Relaxed surfaces of WZn2O4 (Imm2)

Miller indices refer to the conventional cell with roughly a = 6.1 Å, b = 5.8 Å, c = 8.6 Å. A slab's termination, or an adsorbate's site, needn't be the most stable one. Unless it was free, the lattice is the bulk crystal's, which may come from another functional.

A (010) slab (32 O, 8 W and 16 Zn atoms), relaxed in r2SCAN:
56
Lattice="6.1253 0 0 0 8.8988 0 0 0 26.1252" pbc="T T F"
O 0.228 7.277 6.512
O 2.06 0.757 6.704
O 5.443 1.793 6.728
W 0.386 0.213 6.948
Zn 3.641 1.334 7.634
Zn 4.729 6.601 7.847
Zn 5.985 3.262 7.922
O 4.497 4.577 7.924
O 1.452 4.447 8.013
Zn 1.35 6.659 8.005
O 4.721 8.639 8.03
W 2.978 4.402 9.046
O 3.016 6.472 8.97
O 3.116 2.435 9.18
O 6.052 6.793 9.427
O 6.056 2.007 9.511
W 6.109 8.813 9.525
Zn 3.102 7.543 10.625
Zn 1.577 2.237 10.661
O 4.334 4.431 10.681
O 1.645 8.886 10.722
Zn 4.583 2.289 10.773
O 1.658 4.361 10.756
Zn 6.083 5.441 10.844
O 4.561 8.847 10.87
W 0.086 8.853 12.022
O 3.075 2.405 12.082
O 0.056 1.905 12.163
O 3.066 6.354 12.188
W 3.035 4.404 12.329
O 0.046 6.853 12.271
Zn 3.163 0.992 13.508
O 4.685 4.395 13.482
O 1.476 4.436 13.63
Zn 4.663 6.738 13.579
O 1.463 8.81 13.596
Zn 0.02 3.092 13.727
Zn 1.544 6.687 13.691
O 4.911 8.881 13.671
W 3.138 4.364 14.827
O 3.19 6.456 14.842
O 3.193 2.344 14.926
O 0.004 6.884 15.172
W 0.142 8.851 15.307
O 0.104 2.022 15.383
Zn 1.77 2.208 16.349
O 4.524 4.19 16.323
O 1.669 8.896 16.339
O 4.748 0.127 16.428
Zn 3.261 7.711 16.431
Zn 4.516 2.151 16.506
Zn 5.604 5.784 16.719
W 2.735 4.661 17.404
O 1.06 5.206 17.648
O 3.802 6.242 17.625
O 2.894 2.827 17.841

A (011) slab (24 O, 6 W and 12 Zn atoms), relaxed in r2SCAN with the first 18 atoms held:
42
Lattice="6.1253 0 0 -3.0626 5.2791 0 0 0 28.9988" pbc="T T F"
O 0 0.691 11.974
O -1.62 3.023 12.05
O 1.62 3.023 12.05
O 3.063 0.232 12.159
W 0 3.732 13.033
Zn 1.547 1.099 13.279
Zn 4.578 1.099 13.279
O 0 2.111 14.198
O -1.394 4.614 14.406
O 1.394 4.614 14.406
O 3.063 1.75 14.536
Zn 3.063 3.691 14.995
W 3.063 0.209 15.783
Zn 0 1.931 16.119
O 1.442 0.802 16.84
O 4.683 0.802 16.84
O 0 3.749 16.763
O 3.063 3.29 16.948
O 0 2.167 7.442
Zn -1.314 3.928 7.496
Zn 1.314 3.928 7.496
W 0 0.511 8.331
O 3.063 4.348 9.468
O 1.314 1.407 9.732
O 4.811 1.407 9.732
O 0 3.956 9.815
Zn 3.063 0.637 10.155
W 0 2.442 10.809
Zn 3.063 4.155 11.336
W 3.063 1.515 17.818
Zn -1.543 4.17 18.097
Zn 1.543 4.17 18.097
O 0 5.197 19.016
O 1.697 2.397 19.182
O 4.428 2.397 19.182
O 3.063 4.812 19.289
Zn 0 1.456 19.401
W 3.063 3.267 20.739
Zn 0 5.043 21.007
O 3.063 1.641 21.476
O -1.629 4.043 21.457
O 1.629 4.043 21.457
